Relaxed surfaces of TaPtPd2 (I4/mmm)

Miller indices refer to the conventional cell with roughly a = 3.9 Å, c = 8.0 Å. A slab's termination, or an adsorbate's site, needn't be the most stable one. Unless it was free, the lattice is the bulk crystal's, which may come from another functional.

A (112) slab (14 Pd, 7 Pt and 7 Ta atoms), relaxed in r2SCAN:
28
Lattice="4.9054 0 0 0 5.4941 0 0 0 28.5554" pbc="T T F"
Pt 1.486 0 7.407
Pd 3.995 1.356 7.443
Pd 3.995 4.138 7.443
Ta 1.533 2.747 7.647
Ta 0.029 0 9.601
Pt 4.9 2.747 9.718
Pd 2.461 1.369 9.752
Pd 2.461 4.125 9.752
Pt 3.36 0 12.016
Pd 0.901 1.369 11.996
Ta 3.358 2.747 12.03
Pd 0.901 4.125 11.996
Ta 1.829 0 14.278
Pd 4.281 1.374 14.278
Pt 1.829 2.747 14.278
Pd 4.281 4.12 14.278
Pt 0.297 0 16.539
Ta 0.299 2.747 16.525
Pd 2.756 1.369 16.559
Pd 2.756 4.125 16.559
Pd 1.196 1.369 18.803
Pt 3.663 2.747 18.838
Pd 1.196 4.125 18.803
Ta 3.629 0 18.954
Ta 2.125 2.747 20.908
Pt 2.171 0 21.148
Pd 4.568 1.356 21.112
Pd 4.568 4.138 21.112

A (001) slab (16 Pd, 8 Pt and 8 Ta atoms), relaxed in r2SCAN:
32
Lattice="5.4941 0 0 0 5.4941 0 0 0 31.1563" pbc="T T F"
Pd 1.374 1.374 7.692
Pd 1.374 4.121 7.692
Pt 3.113 0 9.227
Pt 5.129 2.747 9.227
Ta 0.114 0 9.555
Ta 2.633 2.747 9.555
Pd 1.374 1.374 11.488
Pd 4.121 1.374 11.505
Pd 1.374 4.121 11.488
Pd 4.121 4.121 11.505
Pt 0.011 0 13.543
Ta 2.759 0 13.545
Pt 2.736 2.747 13.543
Ta 5.482 2.747 13.545
Pd 1.374 1.374 15.582
Pd 4.121 1.374 15.575
Pd 1.374 4.121 15.582
Pd 4.121 4.121 15.575
Ta 0.012 0 17.611
Pt 2.758 0 17.614
Ta 2.735 2.747 17.611
Pt 5.483 2.747 17.614
Pd 1.374 1.374 19.651
Pd 4.121 1.374 19.669
Pd 1.374 4.121 19.651
Pd 4.121 4.121 19.669
Ta 2.861 0 21.602
Ta 5.38 2.747 21.602
Pt 0.366 0 21.929
Pt 2.381 2.747 21.929
Pd 4.121 1.374 23.465
Pd 4.121 4.121 23.465

A (114) slab (28 Pd, 14 Pt and 14 Ta atoms), relaxed in r2SCAN:
56
Lattice="5.4941 0 0 0 13.6677 0 0 0 26.3356" pbc="T T F"
Pt 0 2.395 7.538
Ta 2.747 2.503 7.703
Pd 1.359 4.766 8.279
Pd 4.135 4.766 8.279
Pd 1.381 11.773 8.404
Pd 4.113 11.773 8.404
Pt 2.747 0.34 8.886
Ta 0 0.314 9.048
Pt 0 7.018 9.025
Ta 2.747 7.008 9.251
Pd 1.365 9.333 9.873
Pd 4.129 9.333 9.873
Pd 1.372 2.552 9.986
Pd 4.122 2.552 9.986
Pt 2.747 4.845 10.729
Ta 0 4.934 10.652
Pt 0 11.576 10.711
Ta 2.747 11.634 10.698
Pd 1.368 0.291 11.503
Pd 4.126 0.291 11.503
Pd 1.371 7.155 11.548
Pd 4.123 7.155 11.548
Ta 0 9.48 12.344
Pt 2.747 9.469 12.341
Pt 0 2.619 12.366
Ta 2.747 2.602 12.381
Pd 1.364 4.938 13.168
Pd 4.131 4.938 13.168
Pd 1.376 11.772 13.168
Pd 4.119 11.772 13.168
Ta 0 0.396 13.992
Pt 2.747 0.407 13.995
Pt 0 7.257 13.969
Ta 2.747 7.274 13.954
Pd 1.371 2.721 14.788
Pd 4.123 2.721 14.788
Pd 1.368 9.585 14.832
Pd 4.126 9.585 14.832
Pt 2.747 5.031 15.607
Ta 2.747 11.91 15.638
Pt 0 11.968 15.625
Ta 0 4.942 15.683
Pd 1.372 7.324 16.35
Pd 4.122 7.324 16.35
Pd 1.365 0.543 16.463
Pd 4.129 0.543 16.463
Ta 2.747 2.868 17.085
Pt 0 2.858 17.31
Ta 0 9.562 17.287
Pt 2.747 9.536 17.45
Pd 1.381 11.771 17.931
Pd 4.113 11.771 17.931
Pd 1.359 5.11 18.056
Pd 4.135 5.11 18.056
Ta 2.747 7.373 18.633
Pt 0 7.481 18.798

A (116) slab (18 Pd, 9 Pt and 9 Ta atoms), relaxed in r2SCAN:
36
Lattice="5.4941 0 0 0 9.1887 0 0 0 24.6199" pbc="T T F"
Pt 2.747 8.449 7.495
Pd 1.368 4.08 7.619
Pd 4.127 4.08 7.619
Ta 0 8.536 7.681
Pt 0 6.189 8.487
Ta 2.747 6.157 8.624
Pd 1.377 1.445 8.652
Pd 4.117 1.445 8.652
Pt 2.747 3.496 9.864
Ta 0 3.571 9.858
Pd 1.374 8.194 9.944
Pd 4.121 8.194 9.944
Pt 0 1.135 11.102
Ta 2.747 1.167 11.126
Pd 1.378 5.709 11.053
Pd 4.116 5.709 11.053
Pd 1.371 3.262 12.31
Pd 4.123 3.262 12.31
Ta 0 7.856 12.31
Pt 2.747 7.856 12.31
Pt 0 5.389 13.518
Ta 2.747 5.356 13.494
Pd 1.378 0.814 13.567
Pd 4.116 0.814 13.567
Pd 1.374 7.519 14.675
Pd 4.121 7.519 14.675
Ta 0 2.953 14.762
Pt 2.747 3.028 14.756
Ta 2.747 0.366 15.996
Pd 1.377 5.078 15.968
Pd 4.117 5.078 15.968
Pt 0 0.335 16.133
Ta 0 7.176 16.939
Pd 1.368 2.444 17.001
Pd 4.127 2.444 17.001
Pt 2.747 7.264 17.125
